Relaxed surfaces of Zr2SBr2 (P63/mmc)

Miller indices refer to the conventional cell with roughly a = 3.5 Å, c = 20.4 Å. A slab's termination, or an adsorbate's site, needn't be the most stable one. Unless it was free, the lattice is the bulk crystal's, which may come from another functional.

A (0001) slab (4 Br, 2 S and 4 Zr atoms), relaxed in r2SCAN+D4:
10
Lattice="3.5114 0 0 -1.7557 3.041 0 0 0 32.479" pbc="T T F"
Br 1.756 1.014 7.5
Zr 0 2.027 9.356
S 1.756 1.014 11.033
Zr 0 2.027 12.71
Br 1.756 1.014 14.566
Br 0 2.027 17.913
Zr 1.756 1.014 19.769
S 0 2.027 21.446
Zr 1.756 1.014 23.123
Br 0 2.027 24.979
